Relaxed surfaces of ZrV2O7 (Pa-3)

Miller indices refer to the conventional cell with roughly a = 8.9 Å. A slab's termination, or an adsorbate's site, needn't be the most stable one. Unless it was free, the lattice is the bulk crystal's, which may come from another functional.

A (100) slab (28 O, 8 V and 4 Zr atoms), relaxed in r2SCAN+U with the first 16 atoms held:
40
Lattice="8.9162 0 0 0 8.9162 0 0 0 24.7187" pbc="T T F"
O 6.286 3.639 9.448
O 7.088 8.098 9.448
O 8.35 1.828 9.7
O 5.025 6.286 9.7
V 7.898 3.44 9.899
V 5.476 7.898 9.899
O 3.639 3.891 10.709
O 0.819 8.35 10.709
O 8.098 3.891 11.511
O 5.277 8.35 11.511
V 3.44 3.44 12.321
V 1.018 7.898 12.321
O 3.891 1.828 12.52
O 0.567 6.286 12.52
O 1.828 3.639 12.773
O 2.63 8.098 12.773
O 3.692 0.566 6.35
O 0.769 5.027 6.35
V 3.437 1.04 7.831
V 1.023 5.499 7.832
O 3.975 2.698 8.003
O 0.485 7.156 8.006
O 1.731 0.859 8.22
O 2.728 5.318 8.221
O 0.017 4.452 8.942
O 4.441 8.912 8.943
Zr 4.34 4.404 8.981
Zr 0.118 8.864 8.982
Zr 8.798 4.404 13.239
Zr 4.576 8.864 13.238
O 4.474 4.452 13.279
O 8.899 8.912 13.277
O 6.188 0.86 14
O 7.186 5.316 13.999
O 8.433 2.698 14.218
O 4.944 7.156 14.214
V 7.894 1.04 14.389
V 5.48 5.499 14.389
O 8.149 0.565 15.87
O 5.227 5.029 15.871
